Relaxed structures: P63/mmc Cr2AlC(0001) on P-6m2 WC(11-20)

4 cells of Cr2AlC(0001) on 2 of WC(11-20), with [2-1-10] along [0001]; the film is strained by +2.9% and +0.3% in the plane and −1.3% along its normal. The learned potential PET-MAD placed the film on the substrate, for up to three pairs of terminations. DFT then relaxed up to 6 Å on each side of the interface, with the rest of the substrate held and the rest of the film rigid, and the same atoms of each slab alone.

The interface (8 Al, 24 C, 16 Cr and 16 W atoms), relaxed in r2SCAN+rVV10:
64
Lattice="-5.6658 0 0 -2.8329 -5.0315 0 0 0 35.84" pbc="T T F"
W -5.666 -2.609 6.72
W -2.833 -2.609 6.72
C -7.081 -4.07 6.753
C -4.248 -4.07 6.753
W -5.665 -5.025 8.017
W -2.832 -5.025 8.017
C -4.25 -1.667 8.048
C -1.417 -1.667 8.048
C -7.084 -4.196 9.518
C -4.251 -4.196 9.518
W -5.666 -2.506 9.518
W -2.833 -2.506 9.518
C -4.252 -1.681 10.967
C -1.419 -1.681 10.967
W -5.665 0 10.963
W -2.832 0 10.963
C -7.083 -4.189 12.412
C -4.25 -4.189 12.412
W -5.666 -2.515 12.43
W -2.833 -2.515 12.43
W -2.833 -0.001 13.846
W 0 -0.001 13.846
C -4.25 -1.688 13.891
C -1.417 -1.688 13.891
C -7.082 -4.173 15.3
C -4.249 -4.173 15.3
W -5.666 -2.505 15.386
W -2.833 -2.505 15.386
W -5.665 -0.035 16.642
W -2.832 -0.035 16.642
C -4.249 -1.658 16.86
C -1.416 -1.658 16.86
Cr -5.665 -2.473 18.426
Cr -2.832 -2.472 18.426
Cr -4.248 -0.074 18.74
Cr -1.415 -0.074 18.74
C -7.083 -3.383 19.569
C -4.25 -3.383 19.569
C -5.665 -0.916 19.74
C -2.832 -0.916 19.741
Cr -5.666 -4.18 20.694
Cr -2.833 -4.18 20.694
Cr -4.249 -1.794 20.694
Cr -1.416 -1.794 20.694
Al -5.664 -2.578 22.793
Al -2.831 -2.578 22.793
Al -4.248 -0.043 22.778
Al -1.415 -0.044 22.777
Cr -5.664 -4.229 24.849
Cr -2.831 -4.229 24.849
Cr -4.247 -1.714 24.849
Cr -1.415 -1.714 24.849
C -7.082 -3.387 25.915
C -4.249 -3.387 25.915
C -5.666 -0.872 25.915
C -2.833 -0.872 25.915
Cr -5.665 -2.544 26.954
Cr -2.832 -2.544 26.954
Cr -4.248 -0.028 26.954
Cr -1.415 -0.028 26.954
Al -5.665 -4.226 29.106
Al -2.832 -4.226 29.106
Al -4.248 -1.711 29.106
Al -1.416 -1.711 29.106

The strained slab of P63/mmc Cr2AlC(0001) alone (8 Al, 8 C and 16 Cr atoms), relaxed in r2SCAN+rVV10:
32
Lattice="-5.6658 0 0 -2.8329 -5.0315 0 0 0 24" pbc="T T F"
Cr -5.668 -2.556 6.786
Cr -2.835 -2.555 6.786
Cr -4.251 -0.04 6.786
Cr -1.418 -0.04 6.786
C -7.084 -3.397 7.772
C -4.251 -3.397 7.772
C -5.668 -0.881 7.772
C -2.835 -0.881 7.772
Cr -5.665 -4.232 8.847
Cr -2.832 -4.232 8.847
Cr -4.248 -1.716 8.847
Cr -1.415 -1.716 8.847
Al -5.668 -2.574 10.918
Al -2.835 -2.574 10.918
Al -4.251 -0.058 10.918
Al -1.418 -0.059 10.918
Cr -5.666 -4.239 12.983
Cr -2.833 -4.239 12.983
Cr -4.25 -1.723 12.983
Cr -1.417 -1.723 12.983
C -7.084 -3.397 14.049
C -4.251 -3.397 14.049
C -5.668 -0.881 14.049
C -2.835 -0.881 14.049
Cr -5.667 -2.554 15.089
Cr -2.834 -2.554 15.089
Cr -4.25 -0.038 15.089
Cr -1.417 -0.038 15.089
Al -5.667 -4.236 17.241
Al -2.834 -4.236 17.241
Al -4.251 -1.72 17.241
Al -1.418 -1.72 17.241
